Relaxed structures from a DFT study of As substituting for Si at the coincidence interface of B20 CoSi(001) with Ti-terminated TiN(111)

They can include metastable forms and reference structures, such as a clean host or a free molecule. Learned potentials proposed many of the starting structures, and made any amorphous part.

A periodic cell (AsCo72N45Si71Ti60), relaxed in r2SCAN with the first 54 atoms held:
249
Lattice="8.7644 0 0 -4.3822 13.1466 0 -0.7296 0.1152 23.0593" pbc="T T T"
N 1.45 0.997 18.618
N 7.294 0.954 18.637
N 2.917 3.534 18.581
N 0.014 3.611 18.566
N 5.823 3.569 18.634
N -1.472 6.168 18.585
N 1.44 6.208 18.599
N 4.365 6.162 18.616
N 4.38 0.949 18.683
N -2.945 8.817 18.679
N -0.006 8.824 18.674
N 2.901 8.774 18.662
N -1.475 11.44 18.699
N -4.361 11.509 18.673
N 1.457 11.472 18.734
Ti 2.895 5.268 19.647
Ti -1.435 2.768 19.661
Ti -1.472 7.897 19.737
Ti 2.973 10.552 19.706
Ti 0.004 0.122 19.779
Ti 2.877 0.099 19.753
Ti 4.371 2.693 19.843
Ti 1.453 2.789 19.82
Ti 5.835 5.296 19.815
Ti -0.015 5.352 19.8
Ti 4.337 7.865 19.83
Ti -2.953 10.542 19.849
Ti 1.444 7.903 19.906
Ti -0.01 10.596 19.942
Ti 1.472 13.241 19.915
Co -0.924 4.048 21.729
Co 3.558 4.154 21.725
Si 2.731 1.835 21.796
Si -1.687 6.347 21.818
Si 2.69 6.474 21.803
Si 6.923 1.785 21.872
Co -0.784 8.612 21.863
Co 3.519 8.699 21.856
Co -0.718 12.825 21.891
Co 3.406 12.785 21.879
Si -1.666 10.73 22
Si 2.469 10.727 22.034
Si 1.313 4.169 22.196
Si -3.056 12.839 22.184
Si 5.69 4.057 22.405
Si -3.041 8.518 22.393
Co 0.435 1.923 22.494
Co 0.453 6.366 22.608
Co 4.849 6.366 22.59
Si 1.326 8.508 22.609
Co 4.795 1.92 22.721
Co -3.926 10.729 22.677
Si 1.307 12.811 22.71
Co 0.402 10.696 22.89
Co -1.03 5.254 0.845
Co 3.334 5.261 0.803
Co 3.311 0.839 0.854
Co 7.763 0.879 0.943
Si -0.129 3.104 0.878
Si 4.19 3.126 0.888
Si -0.156 7.499 0.947
Si 4.25 7.518 0.932
Co -1.06 9.615 0.974
Co 3.352 9.652 1.014
Si 4.255 11.871 1.022
Si -0.193 11.887 1.053
Si 1.211 0.917 1.695
Si 1.215 5.288 1.67
Si 5.589 5.296 1.666
Si 5.575 0.927 1.779
Co 2.081 3.047 1.761
Co 6.482 3.058 1.78
Co -2.299 7.441 1.805
Co 2.095 7.437 1.81
Si -3.176 9.688 1.771
Si 1.207 9.672 1.863
Co -2.307 11.828 1.873
Co 2.093 11.833 1.906
Co -0.108 3.982 3.036
Co 4.267 3.985 3.029
Si 3.381 1.747 3.118
Si 7.785 1.753 3.139
Si -0.982 6.112 3.096
Si 3.405 6.117 3.09
Co -0.122 8.348 3.112
Co 4.273 8.362 3.104
Co -0.122 12.763 3.142
Co 4.279 12.766 3.135
Si -0.993 10.508 3.194
Si 3.411 10.519 3.208
Si 2.024 3.933 3.898
Si 6.411 3.935 3.904
Co 1.159 1.791 3.999
Co 5.532 1.792 3.998
Co 1.155 6.173 3.964
Co 5.535 6.17 3.959
Si -2.348 8.316 3.955
Si 2.037 8.314 3.967
Si -2.364 12.704 3.992
Si 2.026 12.705 4.009
Co -3.222 10.562 4.052
Co 1.151 10.563 4.059
Co -1.03 5.254 5.237
Co 3.342 5.254 5.227
Co 3.338 0.876 5.292
Co 7.737 0.879 5.298
Si -0.166 3.113 5.298
Si 4.21 3.111 5.28
Si -0.157 7.497 5.325
Si 4.23 7.504 5.315
Co -1.039 9.644 5.324
Co 3.349 9.645 5.324
Si -0.169 11.88 5.387
Si 4.224 11.886 5.391
Si 1.199 5.309 6.094
Si 5.601 5.295 6.077
Si 1.192 0.922 6.173
Si 5.591 0.919 6.154
Co 2.071 3.053 6.151
Co 6.469 3.051 6.152
Co -2.3 7.447 6.167
Co 2.074 7.468 6.177
Si -3.166 9.697 6.189
Si 1.211 9.705 6.194
Co -2.309 11.831 6.264
Co 2.086 11.835 6.256
Co -0.114 3.99 7.416
Co 4.285 3.983 7.384
Si 3.399 6.14 7.423
Si 3.384 1.745 7.515
Si -0.979 6.126 7.511
Co -0.099 8.37 7.471
Co 4.291 8.377 7.477
Co -0.093 12.759 7.511
Co 4.269 12.769 7.544
Si 7.786 1.76 7.589
Si -0.979 10.518 7.618
Si 3.408 10.526 7.615
Si 1.995 3.929 8.239
Co 5.57 1.797 8.35
Si 6.448 3.947 8.269
Co 1.132 6.205 8.318
Co 5.551 6.162 8.273
Si -2.303 8.28 8.318
Si 2.037 8.32 8.344
Co 1.123 1.835 8.436
Si -2.372 12.697 8.399
Si 2.052 12.718 8.412
Co -3.231 10.553 8.481
Co 1.159 10.564 8.452
Co 3.319 5.229 9.458
Co 3.339 0.872 9.638
Si 4.226 3.121 9.648
Co -1.007 5.21 9.673
Si 4.226 7.395 9.708
Co -0.984 9.552 9.746
Co 3.376 9.576 9.734
Co 7.724 0.899 9.841
Si -0.117 7.406 9.977
Si -0.15 11.882 9.965
Si 4.212 11.872 10.028
Si -0.137 3.106 10.173
Si 5.385 5.209 10.322
Si 1.254 5.206 10.354
Si 5.466 1.01 10.489
Co 2.198 3.112 10.466
Co 6.325 3.16 10.479
Co -2.335 7.231 10.494
Co 2.143 7.32 10.49
Si 1.246 9.587 10.54
Si 1.268 0.964 10.559
As -3.145 9.496 10.624
Co -2.298 11.824 10.617
Co 2.011 11.887 10.625
Ti 4.389 2.686 12.442
Ti 2.909 5.326 12.417
Ti 2.902 0.084 12.516
Ti -0.033 5.375 12.506
Ti -1.49 8.041 12.548
Ti 4.357 8.002 12.458
Ti -0.011 10.628 12.54
Ti -4.4 13.141 12.526
Ti 1.415 2.679 12.604
Ti 7.306 2.653 12.579
Ti 1.445 8.029 12.619
Ti 2.889 10.578 12.575
Ti 5.896 5.369 12.653
Ti 1.483 13.158 12.698
Ti -2.945 10.669 12.758
N 4.381 4.452 13.628
N -0.016 1.782 13.738
N 2.92 1.831 13.674
N 5.832 1.822 13.725
N -1.444 4.412 13.685
N 1.447 4.483 13.661
N -0.023 7.102 13.687
N 2.914 7.097 13.68
N 5.825 7.146 13.704
N -1.476 9.756 13.746
N -0.021 12.358 13.727
N 4.357 9.708 13.754
N 1.448 9.757 13.782
N 2.928 12.313 13.793
N -2.925 12.403 13.778
Ti 1.454 0.95 14.932
Ti 4.363 0.963 14.942
Ti -0.021 3.599 14.924
Ti 2.933 3.596 14.855
Ti 5.827 3.56 14.888
Ti -1.471 6.208 14.904
Ti 1.459 6.205 14.866
Ti 4.357 6.203 14.872
Ti -2.937 8.834 14.95
Ti 2.918 8.838 14.946
Ti -0.025 8.851 14.942
Ti 7.309 0.94 14.956
Ti -1.443 11.482 14.971
Ti 1.436 11.455 14.969
Ti 4.357 11.482 14.997
N 4.371 2.705 16.149
N -0.008 5.346 16.145
N 2.915 5.336 16.126
N 5.827 5.337 16.145
N 1.465 2.714 16.154
N 7.289 2.704 16.157
N -1.475 7.96 16.184
N 1.443 7.966 16.185
N 4.368 7.955 16.176
N -2.926 10.587 16.224
N -0.012 10.585 16.23
N 2.906 10.576 16.216
N -4.388 13.224 16.205
N -1.457 13.216 16.201
N 1.441 13.214 16.214
Ti 0.007 1.827 17.405
Ti 2.915 1.832 17.416
Ti 5.825 1.816 17.421
Ti 1.443 4.445 17.356
Ti 4.391 4.442 17.398
Ti -1.482 4.469 17.403
Ti -0.003 7.082 17.416
Ti 2.905 7.089 17.417
Ti 5.817 7.078 17.425
Ti -2.933 12.328 17.433
Ti -1.467 9.724 17.486
Ti 1.436 9.718 17.484
Ti 4.374 9.708 17.471
Ti 0.005 12.33 17.507
Ti 2.906 12.355 17.47

A periodic cell (AsCo72N45Si71Ti60), relaxed in r2SCAN with the first 54 atoms held:
249
Lattice="8.7644 0 0 -4.3822 13.1466 0 -0.7296 0.1152 23.0593" pbc="T T T"
N 1.45 0.997 18.618
N 7.294 0.954 18.637
N 2.917 3.534 18.581
N 0.014 3.611 18.566
N 5.823 3.569 18.634
N -1.472 6.168 18.585
N 1.44 6.208 18.599
N 4.365 6.162 18.616
N 4.38 0.949 18.683
N -2.945 8.817 18.679
N -0.006 8.824 18.674
N 2.901 8.774 18.662
N -1.475 11.44 18.699
N -4.361 11.509 18.673
N 1.457 11.472 18.734
Ti 2.895 5.268 19.647
Ti -1.435 2.768 19.661
Ti -1.472 7.897 19.737
Ti 2.973 10.552 19.706
Ti 0.004 0.122 19.779
Ti 2.877 0.099 19.753
Ti 4.371 2.693 19.843
Ti 1.453 2.789 19.82
Ti 5.835 5.296 19.815
Ti -0.015 5.352 19.8
Ti 4.337 7.865 19.83
Ti -2.953 10.542 19.849
Ti 1.444 7.903 19.906
Ti -0.01 10.596 19.942
Ti 1.472 13.241 19.915
Co -0.924 4.048 21.729
Co 3.558 4.154 21.725
Si 2.731 1.835 21.796
Si -1.687 6.347 21.818
Si 2.69 6.474 21.803
Si 6.923 1.785 21.872
Co -0.784 8.612 21.863
Co 3.519 8.699 21.856
Co -0.718 12.825 21.891
Co 3.406 12.785 21.879
Si -1.666 10.73 22
Si 2.469 10.727 22.034
Si 1.313 4.169 22.196
Si -3.056 12.839 22.184
Si 5.69 4.057 22.405
Si -3.041 8.518 22.393
Co 0.435 1.923 22.494
Co 0.453 6.366 22.608
Co 4.849 6.366 22.59
Si 1.326 8.508 22.609
Co 4.795 1.92 22.721
Co -3.926 10.729 22.677
Si 1.307 12.811 22.71
Co 0.402 10.696 22.89
Co -1.03 5.255 0.845
Co 3.334 5.261 0.804
Co 3.311 0.839 0.853
Co 7.763 0.879 0.943
Si -0.128 3.105 0.878
Si 4.19 3.127 0.888
Si -0.157 7.498 0.948
Si 4.25 7.517 0.932
Co -1.061 9.614 0.974
Co 3.352 9.65 1.014
Si 4.255 11.87 1.021
Si -0.194 11.887 1.052
Si 1.211 0.917 1.694
Si 1.215 5.289 1.671
Si 5.589 5.297 1.667
Si 5.575 0.927 1.777
Co 2.081 3.048 1.761
Co 6.483 3.059 1.78
Co -2.3 7.44 1.807
Co 2.095 7.436 1.812
Si -3.176 9.686 1.771
Si 1.206 9.67 1.863
Co -2.307 11.826 1.871
Co 2.093 11.832 1.904
Co -0.108 3.983 3.037
Co 4.267 3.986 3.029
Si 3.382 1.747 3.115
Si 7.786 1.754 3.137
Si -0.983 6.112 3.099
Si 3.405 6.117 3.092
Co -0.123 8.346 3.114
Co 4.273 8.36 3.105
Co -0.122 12.762 3.139
Co 4.28 12.765 3.132
Si -0.994 10.506 3.193
Si 3.41 10.518 3.206
Si 2.026 3.934 3.899
Si 6.412 3.936 3.904
Co 1.161 1.791 3.995
Co 5.532 1.791 3.994
Co 1.154 6.173 3.968
Co 5.536 6.17 3.965
Si -2.35 8.314 3.96
Si 2.035 8.312 3.968
Co -3.223 10.559 4.049
Si -2.364 12.702 3.989
Si 2.025 12.704 4.005
Co 1.149 10.561 4.057
Co -1.032 5.256 5.244
Co 3.344 5.254 5.23
Co 3.338 0.874 5.287
Co 7.738 0.878 5.29
Si -0.164 3.113 5.293
Si 4.211 3.11 5.279
Si -0.161 7.496 5.333
Si 4.229 7.504 5.318
Co -1.041 9.641 5.324
Co 3.346 9.645 5.321
Si -0.171 11.877 5.383
Si 4.223 11.884 5.384
Si 5.593 0.912 6.148
Co 6.473 3.045 6.143
Si 1.202 5.31 6.096
Si 5.601 5.296 6.086
Si 1.193 0.921 6.167
Co 2.073 3.051 6.151
Co -2.303 7.452 6.188
Co 2.072 7.468 6.18
Si -3.167 9.7 6.19
Si 1.206 9.703 6.194
Co 2.082 11.833 6.247
Co -2.308 11.83 6.257
Co -0.106 3.985 7.408
Co 4.287 3.976 7.388
Si 3.402 6.143 7.429
Si 3.382 1.732 7.508
Si -0.98 6.128 7.521
Co -0.109 8.374 7.483
Co 4.281 8.387 7.472
Co -0.092 12.754 7.506
Co 4.273 12.767 7.525
Si 7.79 1.749 7.588
Si -0.986 10.518 7.621
Si 3.405 10.535 7.61
Si 1.998 3.923 8.243
Si 6.464 3.928 8.245
Co 5.577 1.782 8.341
Co 1.138 6.201 8.323
Co 5.545 6.158 8.29
Si 2.028 8.325 8.342
Co 1.122 1.828 8.439
Si -2.322 8.308 8.35
Co 1.157 10.566 8.444
Si -2.384 12.687 8.399
Si 2.062 12.71 8.41
Co -3.239 10.558 8.48
Co 3.312 5.234 9.462
Co 3.33 0.851 9.632
Si 4.211 3.071 9.623
Co -0.985 5.194 9.662
Si 4.229 7.497 9.697
Co 3.36 9.599 9.732
Co -0.992 9.57 9.763
Co 7.74 0.863 9.85
Si -0.113 7.415 9.972
Si -0.156 11.868 9.952
Si 4.232 11.777 10.143
Si -0.13 3.09 10.185
Si 1.257 5.205 10.367
As 5.361 5.229 10.409
Si 5.464 0.99 10.484
Co 2.204 3.1 10.468
Co 6.33 3.129 10.459
Co -2.325 7.281 10.474
Co 2.145 7.33 10.489
Si -3.16 9.48 10.549
Si 1.233 9.589 10.538
Si 1.269 0.944 10.56
Co -2.291 11.774 10.628
Co 1.996 11.887 10.625
Ti 2.899 5.328 12.431
Ti 2.906 0.08 12.517
Ti 4.383 2.662 12.451
Ti -0.032 5.38 12.518
Ti 4.371 8.03 12.454
Ti -1.499 8.062 12.529
Ti -0.01 10.63 12.54
Ti -4.396 13.143 12.534
Ti 1.412 2.677 12.605
Ti 7.305 2.651 12.579
Ti 1.447 8.029 12.621
Ti 2.905 10.578 12.56
Ti 5.896 5.375 12.681
Ti -2.944 10.661 12.713
Ti 1.484 13.157 12.7
N 4.377 4.449 13.632
N -0.018 1.782 13.74
N 2.918 1.826 13.677
N 5.832 1.821 13.728
N -1.443 4.41 13.694
N 1.446 4.482 13.667
N -0.025 7.11 13.685
N 2.916 7.102 13.681
N 5.823 7.154 13.705
N -1.476 9.761 13.74
N -0.018 12.356 13.728
N 4.359 9.718 13.757
N 1.452 9.76 13.776
N 2.929 12.311 13.792
N -2.927 12.392 13.776
Ti 1.456 0.953 14.934
Ti 4.363 0.959 14.944
Ti -0.017 3.595 14.928
Ti 2.933 3.594 14.858
Ti 5.826 3.56 14.893
Ti -1.466 6.22 14.909
Ti 1.458 6.207 14.87
Ti 4.354 6.209 14.878
Ti -2.937 8.84 14.944
Ti 2.917 8.835 14.94
Ti -0.024 8.851 14.938
Ti 7.307 0.943 14.958
Ti -1.444 11.482 14.963
Ti 1.438 11.452 14.966
Ti 4.359 11.481 14.993
N -0.008 5.348 16.146
N 2.915 5.336 16.128
N 5.826 5.339 16.145
N 1.465 2.713 16.156
N 4.371 2.703 16.152
N 7.289 2.703 16.159
N -1.475 7.964 16.183
N 1.444 7.969 16.184
N 4.368 7.959 16.175
N -2.926 10.588 16.221
N -0.013 10.586 16.227
N 2.908 10.577 16.215
N -4.388 13.22 16.204
N -1.458 13.214 16.202
N 1.441 13.212 16.215
Ti 0.007 1.825 17.406
Ti 2.915 1.832 17.417
Ti 5.824 1.816 17.422
Ti 1.443 4.446 17.356
Ti 4.392 4.443 17.4
Ti -1.482 4.469 17.402
Ti -0.002 7.084 17.418
Ti 2.905 7.091 17.418
Ti 5.817 7.078 17.425
Ti -2.932 12.327 17.432
Ti -1.467 9.724 17.484
Ti 1.436 9.719 17.484
Ti 4.374 9.708 17.469
Ti 0.005 12.33 17.507
Ti 2.905 12.356 17.473

A periodic cell (AsCo72N45Si71Ti60), relaxed in r2SCAN with the first 54 atoms held:
249
Lattice="8.7644 0 0 -4.3822 13.1466 0 -0.7296 0.1152 23.0593" pbc="T T T"
N 1.45 0.997 18.618
N 7.294 0.954 18.637
N 2.917 3.534 18.581
N 0.014 3.611 18.566
N 5.823 3.569 18.634
N -1.472 6.168 18.585
N 1.44 6.208 18.599
N 4.365 6.162 18.616
N 4.38 0.949 18.683
N -2.945 8.817 18.679
N -0.006 8.824 18.674
N 2.901 8.774 18.662
N -1.475 11.44 18.699
N -4.361 11.509 18.673
N 1.457 11.472 18.734
Ti 2.895 5.268 19.647
Ti -1.435 2.768 19.661
Ti -1.472 7.897 19.737
Ti 2.973 10.552 19.706
Ti 0.004 0.122 19.779
Ti 2.877 0.099 19.753
Ti 4.371 2.693 19.843
Ti 1.453 2.789 19.82
Ti 5.835 5.296 19.815
Ti -0.015 5.352 19.8
Ti 4.337 7.865 19.83
Ti -2.953 10.542 19.849
Ti 1.444 7.903 19.906
Ti -0.01 10.596 19.942
Ti 1.472 13.241 19.915
Co -0.924 4.048 21.729
Co 3.558 4.154 21.725
Si 2.731 1.835 21.796
Si -1.687 6.347 21.818
Si 2.69 6.474 21.803
Si 6.923 1.785 21.872
Co -0.784 8.612 21.863
Co 3.519 8.699 21.856
Co -0.718 12.825 21.891
Co 3.406 12.785 21.879
Si -1.666 10.73 22
Si 2.469 10.727 22.034
Si 1.313 4.169 22.196
Si -3.056 12.839 22.184
Si 5.69 4.057 22.405
Si -3.041 8.518 22.393
Co 0.435 1.923 22.494
Co 0.453 6.366 22.608
Co 4.849 6.366 22.59
Si 1.326 8.508 22.609
Co 4.795 1.92 22.721
Co -3.926 10.729 22.677
Si 1.307 12.811 22.71
Co 0.402 10.696 22.89
Co -1.031 5.251 0.845
Co 3.333 5.258 0.803
Co 3.31 0.835 0.853
Co 7.762 0.875 0.942
Si -0.13 3.101 0.877
Si 4.189 3.123 0.887
Si -0.158 7.494 0.948
Si 4.248 7.513 0.933
Co -1.061 9.61 0.974
Co 3.351 9.646 1.014
Si 4.254 11.866 1.021
Si -0.195 11.883 1.052
Si 1.21 0.911 1.693
Si 1.213 5.283 1.67
Si 5.587 5.291 1.667
Si 5.573 0.921 1.777
Co 2.08 3.042 1.759
Co 6.481 3.053 1.779
Co -2.3 7.433 1.807
Co 2.094 7.43 1.811
Si -3.178 9.679 1.771
Si 1.204 9.663 1.862
Co -2.307 11.819 1.871
Co 2.091 11.824 1.903
Co -0.109 3.975 3.036
Co 4.266 3.978 3.029
Si 3.38 1.738 3.114
Si 7.784 1.746 3.134
Si -0.984 6.103 3.099
Si 3.403 6.108 3.093
Co -0.124 8.337 3.115
Co 4.272 8.351 3.106
Co -0.124 12.753 3.14
Co 4.278 12.755 3.131
Si -0.996 10.495 3.194
Si 3.408 10.506 3.207
Si 2.022 3.923 3.897
Si 6.41 3.924 3.905
Co 1.159 1.781 3.992
Co 5.529 1.782 3.994
Co 1.152 6.161 3.969
Co 5.534 6.158 3.965
Si -2.352 8.302 3.961
Si 2.034 8.299 3.969
Si -2.366 12.688 3.988
Si 2.021 12.69 4.004
Co -3.224 10.543 4.05
Co 1.148 10.545 4.059
Co -1.033 5.24 5.242
Co 3.34 5.24 5.229
Co 3.337 0.862 5.284
Co 7.726 0.87 5.28
Si -0.171 3.098 5.296
Si 4.208 3.097 5.278
Si -0.163 7.481 5.334
Si 4.229 7.487 5.322
Co -1.045 9.624 5.325
Co 3.347 9.625 5.323
Si -0.173 11.861 5.382
Si 4.216 11.866 5.372
Si 5.588 0.897 6.148
Co 2.067 3.036 6.148
Si 1.196 5.29 6.098
Si 5.599 5.279 6.083
Si 1.191 0.908 6.154
Co 6.467 3.031 6.152
Co -2.304 7.433 6.186
Co 2.07 7.447 6.181
Si -3.171 9.68 6.201
Si 1.206 9.681 6.194
Co 2.079 11.813 6.241
Co -2.309 11.807 6.252
Co -0.116 3.962 7.418
Co 4.282 3.963 7.383
Si 3.398 6.123 7.432
Si 3.378 1.721 7.505
Si -0.984 6.104 7.521
Co -0.108 8.351 7.483
Co 4.286 8.354 7.484
Co -0.101 12.734 7.504
Co 4.268 12.758 7.471
Si 7.777 1.723 7.595
Si -0.992 10.495 7.622
Si 3.408 10.501 7.611
Si 1.996 3.905 8.24
Co 5.566 1.765 8.342
Si 6.445 3.915 8.268
Co 5.545 6.134 8.283
Co 1.133 6.176 8.32
Si 2.037 8.296 8.349
Co 1.108 1.803 8.44
Si -2.324 8.266 8.354
Co 1.169 10.529 8.437
Si -2.399 12.676 8.384
Si 2.056 12.695 8.4
Co -3.246 10.53 8.506
Co 3.328 5.206 9.466
Co 3.324 0.843 9.617
Si 4.228 3.091 9.632
Co -1 5.165 9.671
Si 4.251 7.375 9.757
Co -0.994 9.525 9.751
Co 3.391 9.509 9.774
Co 7.74 0.823 9.882
Si -0.176 11.845 9.899
Si -0.112 7.376 9.966
Si -0.137 3.064 10.168
Si 5.397 5.157 10.323
Si 1.255 5.171 10.357
As 4.206 11.656 10.425
Si 5.439 0.967 10.478
Co 2.21 3.089 10.463
Co 6.326 3.103 10.478
Co -2.308 7.175 10.506
Co 2.133 7.292 10.502
Si 1.225 9.559 10.535
Si 1.288 0.977 10.572
Si -3.1 9.355 10.567
Co -2.267 11.769 10.625
Co 1.917 11.871 10.617
Ti 4.393 2.694 12.435
Ti 2.91 5.334 12.419
Ti 2.92 0.098 12.515
Ti -0.033 5.402 12.504
Ti 4.36 8.021 12.457
Ti -1.505 8.062 12.535
Ti -0.01 10.637 12.533
Ti 1.418 2.697 12.61
Ti 7.315 2.668 12.588
Ti 1.45 8.035 12.625
Ti 2.884 10.574 12.593
Ti -4.371 13.168 12.575
Ti 5.896 5.381 12.654
Ti -2.95 10.654 12.703
Ti 1.49 13.171 12.707
N 4.382 4.459 13.63
N -0.012 1.799 13.749
N 2.924 1.838 13.674
N 5.836 1.834 13.725
N -1.443 4.427 13.684
N 1.449 4.495 13.663
N -0.025 7.119 13.687
N 2.915 7.104 13.685
N 5.824 7.157 13.702
N -1.479 9.767 13.739
N -0.017 12.364 13.723
N 4.357 9.724 13.757
N 1.437 9.76 13.787
N 2.932 12.319 13.795
N -2.92 12.393 13.777
Ti 1.462 0.96 14.938
Ti 4.366 0.968 14.945
Ti -0.018 3.606 14.924
Ti 2.936 3.602 14.856
Ti 5.829 3.569 14.888
Ti -1.471 6.215 14.903
Ti 1.458 6.209 14.869
Ti 4.357 6.212 14.873
Ti -2.94 8.843 14.947
Ti 2.914 8.84 14.947
Ti -0.026 8.858 14.941
Ti 7.309 0.951 14.968
Ti -1.448 11.489 14.958
Ti 1.435 11.462 14.971
Ti 4.358 11.486 15.004
N 4.373 2.709 16.15
N 2.916 5.34 16.127
N 5.827 5.343 16.145
N -0.008 5.352 16.146
N 1.467 2.719 16.155
N 7.29 2.712 16.16
N -1.477 7.966 16.182
N 1.441 7.971 16.186
N 4.368 7.961 16.176
N -2.925 10.591 16.222
N -0.014 10.589 16.227
N 2.907 10.58 16.218
N -4.385 13.225 16.206
N -1.455 13.219 16.202
N 1.442 13.217 16.215
Ti 0.008 1.828 17.406
Ti 2.917 1.833 17.417
Ti 5.824 1.818 17.421
Ti 1.443 4.448 17.357
Ti 4.392 4.444 17.398
Ti -1.481 4.471 17.402
Ti -0.004 7.085 17.416
Ti 2.905 7.091 17.417
Ti 5.817 7.08 17.425
Ti -2.932 12.329 17.431
Ti -1.468 9.726 17.484
Ti 1.436 9.72 17.486
Ti 4.374 9.709 17.47
Ti 0.005 12.332 17.507
Ti 2.905 12.358 17.475
